Relaxed structures: I4/mcm TlInSe2(211) on I-42d MgGeAs2(001)

2 cells of TlInSe2(211) on 4 of MgGeAs2(001), with [11-3] along [100]; the film is strained by +1.2% and −0.2% in the plane and −0.2% along its normal. The learned potential PET-MAD placed the film on the substrate, for up to three pairs of terminations. DFT then relaxed up to 6 Å on each side of the interface, with the rest of the substrate held and the rest of the film rigid, and the same atoms of each slab alone.

The interface (64 As, 32 Ge, 28 In, 32 Mg, 56 Se and 28 Tl atoms), relaxed in r2SCAN+rVV10:
240
Lattice="-11.8884 0 0 -5.9442 -11.8884 0 0 0 57.6" pbc="T T F"
As -14.15 -7.823 6.762
As -8.206 -7.823 6.762
As -8.206 -1.879 6.762
As -2.262 -1.879 6.762
Mg -12.099 -8.581 8.105
Mg -6.154 -8.581 8.105
Mg -12.099 -2.637 8.105
Mg -6.154 -2.637 8.105
Ge -14.514 -6.383 8.471
Ge -8.569 -6.383 8.471
Ge -8.569 -0.439 8.471
Ge -2.625 -0.439 8.471
As -13.283 -10.531 9.545
As -7.339 -10.531 9.545
As -13.283 -4.586 9.545
As -7.339 -4.586 9.545
As -10.451 -7.285 9.655
As -4.507 -7.285 9.655
As -10.451 -1.341 9.655
As -4.507 -1.341 9.655
Mg -14.857 -8.961 10.983
Mg -8.913 -8.961 10.983
Mg -8.913 -3.017 10.983
Mg -2.969 -3.017 10.983
Ge -11.886 -11.863 11.057
Ge -5.942 -11.863 11.057
Ge -11.886 -5.919 11.057
Ge -5.942 -5.919 11.057
As -16.493 -10.402 12.412
As -10.549 -10.402 12.412
As -13.228 -7.43 12.412
As -7.283 -7.43 12.412
As -10.549 -4.458 12.412
As -4.605 -4.458 12.412
As -7.283 -1.486 12.412
As -1.339 -1.486 12.412
Ge -11.888 -8.916 13.796
Ge -5.944 -8.916 13.796
Mg -8.916 -5.944 13.796
Mg -2.972 -5.944 13.796
Ge -11.888 -2.972 13.796
Ge -5.944 -2.972 13.796
Mg -8.916 0 13.796
Mg -2.972 0 13.796
As -13.375 -10.255 15.179
As -7.43 -10.255 15.179
As -10.402 -7.577 15.179
As -4.458 -7.577 15.179
As -13.374 -4.311 15.179
As -7.43 -4.311 15.179
As -10.402 -1.633 15.179
As -4.458 -1.633 15.179
Ge -14.861 -8.916 16.563
Ge -8.916 -8.916 16.563
Mg -11.888 -5.944 16.563
Mg -5.944 -5.944 16.563
Ge -8.916 -2.972 16.563
Ge -2.972 -2.972 16.563
Mg -5.944 0 16.563
Mg 0 0 16.563
As -16.2 -10.402 17.947
As -10.255 -10.402 17.947
As -13.521 -7.43 17.947
As -7.577 -7.43 17.947
As -10.256 -4.458 17.947
As -4.311 -4.458 17.947
As -7.577 -1.486 17.947
As -1.633 -1.486 17.947
Mg -11.888 -8.916 19.331
Mg -5.944 -8.916 19.331
Ge -8.916 -5.944 19.331
Ge -2.972 -5.944 19.331
Mg -11.888 -2.972 19.331
Mg -5.944 -2.972 19.331
Ge -8.916 0 19.331
Ge -2.972 0 19.331
As -13.374 -10.549 20.715
As -7.43 -10.549 20.715
As -10.402 -7.283 20.715
As -4.458 -7.283 20.715
As -13.374 -4.605 20.715
As -7.43 -4.605 20.715
As -10.402 -1.339 20.715
As -4.458 -1.339 20.715
Mg -14.861 -8.916 22.099
Mg -8.916 -8.916 22.099
Ge -11.888 -5.944 22.099
Ge -5.944 -5.944 22.099
Mg -8.916 -2.972 22.099
Mg -2.972 -2.972 22.099
Ge -5.944 0 22.099
Ge 0 0 22.099
As -7.301 -7.435 23.447
As -1.306 -1.495 23.435
As -16.353 -10.511 23.459
As -10.503 -10.434 23.46
As -13.217 -7.476 23.548
As -10.434 -4.522 23.483
As -7.339 -1.454 23.501
As -4.625 -4.477 23.561
Ge -5.954 -9.051 24.624
Ge -11.686 -2.832 24.739
Mg -3.125 -0.208 24.846
Ge -11.801 -8.97 24.912
Ge -6.041 -2.959 24.905
Mg -9.008 -6.117 25.019
Mg -3.02 -6.005 25.005
Mg -8.821 -0.013 25.123
As -13.243 -4.217 25.845
As -7.516 -10.312 25.885
As -4.747 -7.689 26.292
As -7.541 -4.367 26.259
As -13.108 -10.341 26.484
As -10.479 -1.569 26.458
As -4.701 -1.578 26.463
As -10.509 -7.666 26.599
Ge -3.207 -3.363 27.007
Ge -8.14 -8.495 27.434
Ge -14.202 -8.34 27.394
Mg -5.989 -11.513 27.665
Mg -12.701 -5.922 27.705
Ge -9.199 -3.28 27.666
Mg -6.055 -5.786 27.839
As -16.354 -9.319 28.102
Mg -10.989 -9.825 28.212
As -3.548 -5.168 28.348
As -10.443 -5.122 28.831
As -8.37 -10.564 28.902
Tl -4.322 -1.244 29.804
In -8.766 -2.269 30.051
In -5.717 -8.359 30.257
Se -6.864 -5.946 30.339
Se -15.987 -11.844 30.37
Se -11.935 -9.878 30.709
Tl -13.274 -6.519 30.654
Se -10.831 -3.787 30.858
Se -7.796 -9.746 31.129
Se -2.877 -3.864 31.216
Tl -9.772 -6.791 31.379
In -14.409 -10.232 31.623
Se -6.728 -2.067 31.652
Tl -1.048 -0.967 31.739
In -5.397 -4.33 31.789
Se -15.626 -7.949 31.892
In -11.225 -10.546 33.202
Tl -9.89 -1.593 33.517
Se -3.794 -0.78 33.542
Tl -7.067 -7.575 33.636
Se -12.793 -6.677 33.748
In -2.452 -4.532 33.686
Se -13.681 -10.827 34.066
Se -5.815 -10.767 34.148
Se -8.751 -4.794 34.146
Se -4.965 -4.91 34.33
Se -9.808 -8.904 34.683
Se -12.692 -2.868 34.846
In -8.303 -11.036 35.003
In -11.208 -5.037 35
Tl -6.748 -2.083 34.951
Tl -15.718 -8.085 35.051
In -17.161 -11.439 36.619
Tl -12.694 -8.49 36.626
In -8.245 -5.495 36.619
Tl -3.778 -2.546 36.626
Se -6.765 -7.642 36.857
Se -9.737 -1.698 36.857
Se -11.662 -11.705 37.331
Se -14.634 -5.761 37.331
Se -7.738 -11.689 37.479
Se -10.71 -5.745 37.479
Se -15.607 -9.808 37.956
Se -6.691 -3.864 37.956
Tl -9.664 -8.953 38.188
In -5.209 -6.009 38.192
Tl -12.636 -3.009 38.188
In -8.181 -0.065 38.192
Tl -6.64 -9.421 39.813
In -14.078 -6.426 39.806
Tl -9.612 -3.477 39.813
In -5.162 -0.482 39.806
Se -12.599 -8.573 40.044
Se -3.683 -2.629 40.044
Se -8.579 -6.693 40.518
Se -11.551 -0.748 40.518
Se -4.655 -6.677 40.666
Se -7.627 -0.732 40.666
Se -9.553 -10.739 41.143
Se -12.525 -4.795 41.143
Tl -15.497 -9.885 41.375
In -11.043 -6.94 41.379
Tl -6.581 -3.94 41.375
In -2.127 -0.996 41.379
Tl -12.473 -10.353 43
In -8.024 -7.358 42.993
Tl -3.557 -4.409 43
In -10.996 -1.414 42.993
Se -6.544 -9.505 43.231
Se -9.517 -3.561 43.231
Se -14.413 -7.624 43.705
Se -5.497 -1.68 43.705
Se -10.489 -7.608 43.853
Se -1.573 -1.664 43.853
Se -15.387 -11.671 44.33
Se -6.47 -5.727 44.33
Tl -9.443 -10.816 44.562
In -4.988 -7.872 44.566
Tl -12.415 -4.872 44.562
In -7.961 -1.928 44.566
Tl -6.419 -11.284 46.187
In -13.857 -8.29 46.18
Tl -9.391 -5.34 46.187
In -4.941 -2.345 46.18
Se -12.359 -10.431 46.404
Se -3.442 -4.487 46.404
Se -8.348 -8.523 46.864
Se -11.321 -2.579 46.864
Se -4.423 -8.555 47.032
Se -7.395 -2.611 47.032
Se -12.317 -6.62 47.482
Se -3.401 -0.675 47.482
In -10.808 -8.752 47.677
Tl -6.366 -5.97 47.712
In -1.892 -2.808 47.677
Tl -9.338 -0.026 47.712
Tl -12.35 -11.829 49.433
In -7.857 -9.177 49.39
Tl -3.434 -5.885 49.433
In -10.829 -3.233 49.39
Se -6.305 -11.287 49.534
Se -9.277 -5.343 49.534
In -16.498 -9.378 50.031
In -7.582 -3.433 50.031
Se -10.325 -9.437 50.166
Se -13.298 -3.493 50.166
Se -14.039 -9.404 50.261
Se -5.123 -3.46 50.261
Se -6.283 -7.507 50.599
Se -9.255 -1.563 50.599
Tl -12.151 -6.932 50.803
Tl -3.235 -0.988 50.803

The strained slab of I4/mcm TlInSe2(211) alone (28 In, 56 Se and 28 Tl atoms), relaxed in r2SCAN+rVV10:
112
Lattice="-11.8884 0 0 -5.9442 -11.8884 0 0 0 33.6" pbc="T T F"
Tl -12.931 -6.459 6.636
Tl -4.014 -0.514 6.637
Se -15.857 -11.828 6.795
Se -6.94 -5.883 6.794
Se -11.81 -9.907 7.212
Se -8.086 -9.921 7.162
Se -11.059 -3.977 7.163
Se -2.893 -3.963 7.211
In -5.626 -9.955 7.377
In -8.599 -4.011 7.377
Se -15.819 -8.047 7.849
Se -6.903 -2.102 7.849
In -14.273 -10.165 8.008
Tl -9.798 -7.48 7.96
In -5.357 -4.22 8.007
Tl -0.882 -1.536 7.959
In -11.335 -10.563 9.703
Tl -6.858 -7.448 9.69
In -2.419 -4.619 9.703
Tl -9.83 -1.504 9.69
Se -12.801 -6.761 9.893
Se -3.885 -0.817 9.893
Se -5.833 -10.782 10.355
Se -8.805 -4.837 10.355
Se -13.79 -10.804 10.531
Se -4.874 -4.859 10.531
Se -9.789 -8.886 10.988
Se -12.761 -2.942 10.988
In -8.292 -11.031 11.199
Tl -15.691 -8.052 11.167
In -11.265 -5.087 11.199
Tl -6.774 -2.107 11.167
In -17.136 -11.436 12.835
Tl -12.67 -8.487 12.842
In -8.22 -5.492 12.835
Tl -3.753 -2.542 12.842
Se -6.741 -7.638 13.073
Se -9.713 -1.694 13.073
Se -11.637 -11.702 13.547
Se -14.609 -5.758 13.547
Se -7.713 -11.686 13.695
Se -10.685 -5.742 13.695
Se -15.583 -9.805 14.172
Se -6.667 -3.861 14.172
Tl -9.639 -8.95 14.404
In -5.185 -6.006 14.408
Tl -12.611 -3.006 14.404
In -8.157 -0.061 14.408
Tl -6.615 -9.418 16.029
In -14.054 -6.423 16.022
Tl -9.587 -3.474 16.029
In -5.138 -0.479 16.022
Se -12.574 -8.57 16.26
Se -3.658 -2.626 16.26
Se -8.555 -6.689 16.734
Se -11.527 -0.745 16.734
Se -4.631 -6.673 16.882
Se -7.603 -0.729 16.882
Se -9.528 -10.736 17.359
Se -12.5 -4.792 17.359
Tl -15.473 -9.881 17.591
In -11.018 -6.937 17.595
Tl -6.556 -3.937 17.591
In -2.102 -0.993 17.595
Tl -12.449 -10.35 19.216
In -7.999 -7.355 19.209
Tl -3.533 -4.405 19.216
In -10.971 -1.411 19.209
Se -6.52 -9.501 19.447
Se -9.492 -3.557 19.447
Se -14.388 -7.621 19.921
Se -5.472 -1.677 19.921
Se -10.464 -7.605 20.069
Se -1.548 -1.661 20.069
Se -15.362 -11.668 20.546
Se -6.446 -5.723 20.546
Tl -9.418 -10.813 20.778
In -4.964 -7.869 20.782
Tl -12.39 -4.869 20.778
In -7.936 -1.924 20.782
Tl -6.394 -11.281 22.403
In -13.833 -8.286 22.396
Tl -9.366 -5.337 22.403
In -4.917 -2.342 22.396
Se -12.334 -10.428 22.62
Se -3.418 -4.483 22.62
Se -8.324 -8.52 23.08
Se -11.296 -2.575 23.08
Se -4.398 -8.552 23.248
Se -7.37 -2.608 23.248
Se -12.292 -6.616 23.698
Se -3.376 -0.672 23.698
In -10.783 -8.749 23.893
Tl -6.341 -5.967 23.928
In -1.867 -2.804 23.893
Tl -9.313 -0.022 23.928
Tl -12.325 -11.826 25.649
In -7.833 -9.174 25.605
Tl -3.409 -5.882 25.649
In -10.805 -3.23 25.605
Se -6.28 -11.284 25.75
Se -9.252 -5.339 25.75
In -16.474 -9.374 26.247
In -7.557 -3.43 26.247
Se -10.301 -9.434 26.382
Se -13.273 -3.489 26.382
Se -14.014 -9.401 26.477
Se -5.098 -3.457 26.477
Se -6.258 -7.504 26.814
Se -9.23 -1.56 26.814
Tl -12.127 -6.929 27.019
Tl -3.21 -0.985 27.019
